Relaxed structures from a DFT study of these cases:
- bulk polar (Pca21) Hf0.5Zr0.5O2; ordered alloy, stress-free
- bulk hcp Ru; stress-free
- a shorted capacitor of polar (Pca21) Hf0.5Zr0.5O2 (111) between Ru(0001) electrodes; 6 cation planes thick, ordered alloy, hcp Ru strained to fit the film, abrupt single-domain model

They can include metastable forms, forms that only their symmetry keeps from distorting, and reference structures, such as a clean host or a free molecule. Many lattices were held, and may come from another functional. Learned potentials proposed many of the starting structures, and made any amorphous part.

A periodic stack of film and electrode (10 Hf, 52 O, 42 Ru, 4 W and 10 Zr atoms), relaxed in r2SCAN+rVV10 with its third lattice vector free:
118
Lattice="-3.4862 6.227 0 -7.2698 0 0 1.552 -1.0193 31.6013" pbc="T T T"
Hf -8.951 3.228 0.132
O -3.533 2.007 0.485
O -6.934 2.941 0.949
O -9.031 5.401 0.904
O -0.637 0.402 1.696
O -4.601 3.767 1.931
O -3.324 0.014 2.062
O -1.863 3.216 2.239
Hf -3.559 2.058 2.713
O -5.473 1.177 2.791
Zr -7.276 2.111 2.85
Zr -8.666 5.289 2.954
Hf -5.165 5.359 3.047
O -6.949 4.126 3.497
O -1.747 1.235 3.796
O -3.215 5.115 3.871
O -4.086 2.539 4.631
O -8.085 5.847 4.964
O -6.825 2.142 5.069
O -5.35 5.343 5.191
O -1.689 3.308 5.705
Hf -7.011 4.163 5.708
Zr -3.494 4.235 5.799
Zr -1.403 1.181 5.881
Hf -5.153 1.267 5.993
O -6.953 0.021 6.441
O -3.207 1.016 6.83
O -5.209 3.36 6.756
O -7.561 4.65 7.612
O -0.824 1.739 7.905
O -3.034 4.266 8.016
O -5.347 1.235 8.132
Hf -7.015 0.063 8.647
O -5.173 5.428 8.662
Zr -3.489 0.136 8.763
Zr -4.882 3.305 8.847
Hf -8.639 3.383 8.942
O -3.173 2.146 9.394
O -8.697 5.488 9.717
O -6.69 3.118 9.774
O -0.282 0.551 10.561
O -4.297 3.882 10.865
O -3.014 0.172 10.982
O -1.58 3.344 11.061
O -5.14 1.355 11.573
Hf -3.195 2.191 11.605
Zr -6.951 2.236 11.688
Zr -8.438 5.452 11.793
Hf -4.869 5.499 11.911
O -6.782 4.267 12.295
O -1.339 1.375 12.787
O -2.926 5.407 12.8
O -3.67 2.871 13.458
O -4.181 -0.046 13.781
O -5.117 4.983 13.887
O -6.209 2.326 13.962
O -8.751 3.768 14.104
W -6.87 4.345 14.454
W -3.296 4.592 14.728
W -0.794 1.953 14.766
W -4.369 1.602 14.87
O -0.107 0.144 15.134
O -2.621 1.47 15.453
O -4.5 3.39 15.768
O -6.809 4.877 16.116
O -5.134 0.902 16.289
O -2.353 4.488 16.254
O -7.629 2.362 16.422
Ru -4.73 3.433 18.204
Ru -2.185 4.317 18.238
Ru -6.759 5.197 18.195
Ru -0.701 -0.137 18.275
Ru -5.326 0.756 18.262
Ru -2.715 1.637 18.256
Ru -7.394 2.51 18.311
Ru -2.241 0.151 20.255
Ru -6.892 1.02 20.293
Ru -4.266 1.94 20.252
Ru -1.68 2.818 20.284
Ru -6.279 3.722 20.261
Ru -3.705 4.595 20.256
Ru -8.327 5.47 20.255
Ru -0.69 -0.148 22.388
Ru -5.323 0.745 22.368
Ru -2.724 1.637 22.382
Ru -7.367 2.538 22.371
Ru -4.749 3.417 22.382
Ru -2.14 4.315 22.374
Ru -6.785 5.194 22.377
Ru -4.863 -0.763 24.51
Ru -2.226 0.138 24.499
Ru -6.902 1.03 24.51
Ru -4.28 1.913 24.498
Ru -1.649 2.815 24.517
Ru -6.315 3.683 24.518
Ru -3.678 4.588 24.532
Ru -0.692 -0.16 26.644
Ru -5.345 0.74 26.592
Ru -2.721 1.627 26.586
Ru -7.395 2.501 26.642
Ru -4.732 3.396 26.62
Ru -6.773 5.194 26.593
Ru -2.134 4.298 26.671
Ru -4.76 -0.658 28.645
Ru -2.221 0.107 28.617
Ru -4.243 1.913 28.589
Ru -6.283 3.664 28.599
Ru -6.888 0.966 28.661
Ru -1.705 2.791 28.708
Ru -3.757 4.554 28.731
O -6.262 3.422 30.57
O 0.458 0.595 30.721
O -4.114 0.049 30.767
O -1.742 3.161 30.825
O -3.916 4.316 31.128
Zr -3.649 2.158 31.441
Hf -1.987 5.164 31.432
Zr -5.792 5.197 31.477

A periodic stack of film and electrode (10 Hf, 52 O, 42 Ru, 4 W and 10 Zr atoms), relaxed in r2SCAN+rVV10 with its third lattice vector free:
118
Lattice="-3.4862 6.227 0 -7.2698 0 0 -0.6138 3.512 31.6181" pbc="T T T"
W -5.221 3.405 0.066
O -3.449 4.472 0.105
O -3.919 2.023 0.466
O -6.825 2.978 0.779
O -8.385 5.031 0.882
O -0.504 0.329 1.662
O -1.9 3.059 1.892
O -4.789 3.708 2.105
O -6.793 6.423 2.081
O -5.533 1.186 2.742
Hf -3.553 2.135 2.716
Zr -7.31 2.187 2.805
Zr -8.732 5.389 2.917
Hf -5.223 5.446 3.024
O -7.068 4.185 3.409
O -1.69 1.315 3.756
O -3.237 5.017 3.798
O -4.066 2.505 4.643
O -8.131 5.881 4.908
O -6.829 2.202 4.994
O -5.387 5.381 5.114
O -1.714 3.34 5.671
Hf -7.058 4.205 5.673
Zr -3.532 4.254 5.778
Zr -1.435 1.235 5.879
Hf -5.187 1.3 5.976
O -10.473 6.282 6.375
O -5.253 3.395 6.703
O -3.237 1.027 6.791
O -7.603 4.681 7.562
O -0.823 1.796 7.846
O -3.061 4.289 7.953
O -5.377 1.268 8.101
O -5.202 5.471 8.554
Hf -3.264 6.313 8.622
Zr -7.018 6.376 8.741
Zr -4.916 3.349 8.82
Hf -8.671 3.422 8.926
O -3.181 2.169 9.344
O -6.722 3.188 9.744
O -8.751 5.501 9.669
O -3.847 6.82 10.499
O -4.28 3.959 10.746
O -6.544 6.371 10.902
O -1.577 3.396 11.065
O -5.201 1.351 11.498
Hf -3.259 2.204 11.541
Zr -7.028 2.255 11.673
Zr -8.383 5.448 11.783
Hf -4.868 5.525 11.908
O -6.613 4.273 12.337
O -5.007 7.62 12.62
O -2.921 5.395 12.715
O -3.941 2.857 13.307
O -7.673 6.085 13.707
O -6.605 2.236 13.822
O -5.039 5.552 14.094
O -8.64 3.582 14.348
Hf -6.742 4.319 14.517
Zr -3.246 4.322 14.656
Zr -4.567 7.58 14.719
Hf -8.388 7.65 14.737
O -10.023 6.404 15.305
O -2.98 1.739 15.4
O -5.059 3.438 15.451
Ru -7.328 4.957 17.45
Ru -9.432 6.669 17.367
Ru -6.636 7.642 17.427
Ru -0.616 2.351 17.477
Ru -5.272 3.253 17.474
Ru -2.599 4.091 17.527
Ru -4.685 5.858 17.499
Ru -8.277 7.913 19.45
Ru -2.155 2.575 19.528
Ru -6.833 3.493 19.526
Ru -4.186 4.366 19.528
Ru -8.844 5.262 19.526
Ru -6.242 6.135 19.5
Ru -3.613 7.045 19.504
Ru -5.261 3.175 21.601
Ru -2.643 4.074 21.622
Ru -7.298 4.967 21.617
Ru -4.686 5.858 21.604
Ru -9.329 6.755 21.602
Ru -6.732 7.629 21.592
Ru -4.096 8.524 21.616
Ru -6.811 3.468 23.746
Ru -4.218 4.356 23.749
Ru -8.848 5.25 23.747
Ru -6.241 6.141 23.745
Ru -3.612 7.012 23.745
Ru -8.271 7.912 23.747
Ru -5.668 8.791 23.746
Ru -2.66 4.068 25.836
Ru -4.097 8.498 25.827
Ru -5.273 3.166 25.881
Ru -7.285 4.963 25.877
Ru -4.705 5.85 25.862
Ru -9.319 6.74 25.877
Ru -6.745 7.612 25.885
Ru -4.208 4.343 27.845
Ru -8.844 5.225 27.844
Ru -5.606 8.825 27.818
Ru -6.874 3.441 27.854
Ru -6.228 6.165 27.945
Ru -3.585 7.012 27.86
Ru -8.288 7.924 27.94
O -1.16 3.315 29.506
O -4.145 4.222 29.807
O -3.261 6.783 29.808
O -6.087 6.529 29.979
O -8.499 8.114 30.255
O -1.832 5.269 31.114
O -6.473 4.115 31.187
W -0.957 3.641 31.324
W -9.625 7.031 31.345
W -4.563 3.614 31.406
O -6.273 8.852 31.577
